Relaxed point defects in GeAs4Te7 (P-3m1)

Each is one defect in a periodic cell, named by the atoms that it adds and removes. Nearby atoms may have rearranged, and its site needn't be the most stable one. Unless it was free, the lattice is the bulk crystal's, which may come from another functional.

Ag in place of one As atom (AgAs27Ge7Te49, charge -2), relaxed in r2SCAN+rVV10:
84
Lattice="8.1527 7.0605 0 10.1909 -3.5302 0 -4.0764 0 -23.1764" pbc="T T T"
Ge 4.123 0.001 -23.173
Ge -0.1 0.03 -23.144
Ge 6.15 3.43 -23.106
Ge 10.254 3.629 -23.126
Te 4.081 -2.348 -21.473
Te 6.121 1.13 -21.47
Te -2.067 1.166 -21.451
Te 2.049 1.172 -21.475
Te 10.189 1.172 -21.478
Te 4.077 4.699 -21.471
Te 8.142 4.701 -21.498
As 2.009 -1.109 -19.573
As 4.038 2.294 -19.618
As 12.318 2.314 -19.552
As -0.005 2.41 -19.628
As 6.092 5.824 -19.565
As 8.242 2.339 -19.528
Ag 6.124 -1.215 -19.221
Te -0.05 -0.016 -18.063
Te 2.049 3.459 -18.096
Te 3.918 0.044 -18.021
Te 8.296 0.074 -18.011
Te 14.272 3.321 -17.984
Te 6.124 3.464 -18.05
Te 10.222 3.537 -18.034
Te 4.091 -2.331 -14.992
Te 8.145 -2.328 -14.991
Te 2.013 1.205 -14.961
Te 6.117 1.186 -14.995
Te 10.235 1.207 -14.968
Te 4.073 4.686 -14.95
Te 8.157 4.728 -14.988
As 2.025 -1.193 -13.395
As 6.103 -1.184 -13.394
As 10.195 -1.189 -13.4
As 12.203 2.341 -13.394
As 4.069 2.35 -13.39
As 8.139 2.353 -13.406
As 6.102 5.879 -13.404
Te -0.005 -0.002 -11.587
Te 4.07 -0.015 -11.572
Te 8.139 0.01 -11.571
Te 2.036 3.526 -11.577
Te 6.111 3.519 -11.59
Te 10.182 3.529 -11.593
Te 14.276 3.537 -11.575
As 8.139 -2.349 -9.772
As 6.139 1.171 -9.774
As 12.245 4.724 -9.766
As 2.05 1.185 -9.745
As 10.2 1.178 -9.743
As 4.079 4.709 -9.741
As 8.168 4.718 -9.749
Te 6.098 -1.208 -8.177
Te 10.177 -1.189 -8.187
Te 4.063 2.335 -8.181
Te 8.14 2.329 -8.183
Te 12.223 2.335 -8.178
Te 10.178 5.848 -8.175
Te 6.112 5.869 -8.185
Te 0.017 0.049 -5.177
Te 4.074 0.015 -5.173
Te 8.148 0.024 -5.179
Te 12.248 0.035 -5.186
Te 10.192 3.545 -5.174
Te 6.116 3.594 -5.192
Te 14.269 3.556 -5.162
As 8.109 -2.294 -3.588
As 2.023 1.102 -3.591
As 6.137 1.172 -3.607
As 10.258 1.217 -3.619
As 14.248 1.18 -3.612
As 8.118 4.718 -3.605
As 12.227 4.711 -3.57
Te 6.114 -1.169 -1.815
Te 10.185 -1.184 -1.772
Te 12.214 2.341 -1.796
Te 4.093 2.359 -1.767
Te 8.152 2.363 -1.801
Te 16.305 2.364 -1.782
Te 10.189 5.893 -1.796
Ge 6.12 3.536 -0.074
Ge 10.178 -3.522 -0.008
Ge 12.245 -0.01 -0.001
